Relaxed point defects in ScNbGe (P4/nmm)

Each is one defect in a periodic cell, named by the atoms that it adds and removes. Nearby atoms may have rearranged, and its site needn't be the most stable one. Unless it was free, the lattice is the bulk crystal's, which may come from another functional.

One Sc vacancy (Ge16Nb16Sc15, net moment 6.1 μB), relaxed in r2SCAN:
47
Lattice="0 -7.8202 7.4628 -7.8202 0 7.4628 -15.6403 -15.6403 14.9255" pbc="T T T"
Sc -4.893 -4.893 4.832
Sc -0.969 -4.896 4.851
Sc -4.896 -0.969 4.851
Ge -2.933 -2.933 5.479
Nb -4.883 -6.843 7.471
Nb -6.843 -4.883 7.471
Ge -8.799 -8.799 9.432
Ge -4.886 -8.799 9.432
Ge -8.799 -4.886 9.432
Sc -6.843 -6.843 10.114
Sc -12.716 -12.716 12.313
Sc -8.792 -12.713 12.294
Sc -12.713 -8.792 12.294
Sc -8.789 -8.789 12.313
Ge -10.753 -10.753 12.941
Ge -6.843 -10.762 12.949
Ge -10.762 -6.843 12.949
Ge -6.843 -6.843 12.998
Nb -12.706 -14.663 14.95
Nb -8.802 -14.663 14.934
Nb -14.663 -12.706 14.95
Nb -10.752 -12.7 14.921
Nb -12.7 -10.752 14.921
Nb -8.805 -10.754 14.921
Nb -14.663 -8.802 14.934
Nb -10.754 -8.805 14.921
Ge -16.619 -16.619 16.892
Ge -12.707 -16.619 16.892
Ge -16.619 -12.707 16.892
Ge -12.707 -12.707 16.892
Sc -10.728 -14.663 17.538
Sc -10.753 -10.753 17.542
Sc -14.663 -10.728 17.538
Sc -16.613 -16.613 19.757
Ge -14.663 -18.564 20.411
Ge -18.564 -14.663 20.411
Ge -14.663 -14.663 20.452
Nb -16.619 -22.483 22.413
Nb -18.574 -20.52 22.384
Nb -20.52 -18.574 22.384
Nb -16.625 -18.572 22.384
Nb -22.483 -16.619 22.413
Nb -18.572 -16.625 22.384
Ge -20.526 -20.526 24.357
Sc -18.597 -22.483 25.001
Sc -22.483 -18.597 25.001
Sc -18.573 -18.573 25.005

One Nb vacancy (Ge16Nb15Sc16, net moment 6.8 μB), relaxed in r2SCAN:
47
Lattice="0 -7.8202 7.4628 -7.8202 0 7.4628 -15.6403 -15.6403 14.9255" pbc="T T T"
Sc -4.888 -4.88 4.823
Sc -0.992 -4.883 4.834
Sc -4.888 -0.923 4.887
Ge -2.942 -2.911 5.509
Nb -4.888 -6.843 7.463
Nb -0.983 -6.843 7.451
Nb -6.839 -4.891 7.463
Nb -2.936 -4.891 7.463
Ge -8.819 -8.789 9.417
Ge -4.888 -8.787 9.443
Ge -8.819 -4.897 9.417
Sc -6.851 -6.843 10.103
Sc -12.708 -12.763 12.35
Sc -8.783 -12.703 12.296
Sc -12.708 -8.806 12.285
Sc -8.812 -8.802 12.296
Ge -10.764 -6.843 12.945
Ge -6.89 -6.843 12.94
Ge -10.762 -10.774 12.971
Ge -6.833 -10.732 12.971
Nb -8.792 -14.663 14.914
Nb -14.603 -12.768 14.926
Nb -10.813 -12.768 14.926
Nb -8.798 -10.753 14.926
Nb -12.708 -10.747 14.937
Nb -14.659 -8.794 14.926
Nb -10.756 -8.794 14.926
Ge -12.708 -16.665 16.911
Ge -16.597 -16.609 16.88
Ge -16.597 -12.717 16.88
Ge -12.708 -12.66 16.911
Sc -14.608 -14.663 17.501
Sc -10.808 -14.663 17.501
Sc -14.668 -10.738 17.555
Sc -10.748 -10.738 17.555
Sc -16.604 -16.623 19.759
Ge -14.654 -18.594 20.434
Ge -18.525 -14.663 20.402
Ge -14.652 -14.663 20.408
Nb -20.528 -18.579 22.4
Nb -16.618 -18.573 22.388
Nb -22.423 -16.558 22.388
Nb -18.633 -16.558 22.388
Ge -20.528 -20.539 24.368
Sc -18.565 -22.483 25.028
Sc -22.488 -18.587 25.017
Sc -18.568 -18.587 25.017

One Ge vacancy (Ge15Nb16Sc16, net moment 9.3 μB), relaxed in r2SCAN:
47
Lattice="0 -7.8202 7.4628 -7.8202 0 7.4628 -15.6403 -15.6403 14.9255" pbc="T T T"
Sc -4.859 -4.859 4.829
Sc -0.981 -4.885 4.825
Sc -4.885 -0.981 4.825
Ge -2.933 -2.933 5.508
Nb -4.9 -6.843 7.458
Nb -0.974 -6.843 7.46
Nb -6.843 -4.9 7.458
Nb -2.938 -4.894 7.464
Nb -4.894 -2.938 7.464
Nb -6.843 -0.974 7.46
Ge -8.789 -8.789 9.423
Ge -4.896 -8.789 9.423
Ge -8.789 -4.896 9.423
Sc -6.843 -6.843 10.086
Sc -12.705 -12.705 12.287
Sc -8.826 -12.68 12.292
Sc -12.68 -8.826 12.292
Sc -8.801 -8.801 12.287
Ge -6.843 -10.784 12.95
Ge -10.784 -6.843 12.95
Ge -6.843 -6.843 12.943
Ge -10.753 -10.753 12.97
Nb -12.711 -14.663 14.923
Nb -8.786 -14.663 14.921
Nb -14.663 -12.711 14.923
Nb -10.747 -12.714 14.926
Nb -8.791 -10.758 14.926
Nb -12.714 -10.747 14.926
Nb -14.663 -8.786 14.921
Nb -10.758 -8.791 14.926
Ge -16.618 -16.618 16.887
Ge -12.707 -16.618 16.887
Ge -16.618 -12.707 16.887
Ge -12.707 -12.707 16.887
Sc -14.663 -14.663 17.557
Sc -10.768 -14.663 17.561
Sc -14.663 -10.768 17.561
Sc -10.753 -10.753 17.564
Sc -16.646 -16.646 19.755
Ge -14.663 -18.542 20.413
Ge -18.542 -14.663 20.413
Nb -16.611 -18.567 22.389
Nb -18.567 -16.611 22.389
Ge -20.536 -20.536 24.349
Sc -18.557 -22.483 25.024
Sc -22.483 -18.557 25.024
Sc -18.573 -18.573 25.027
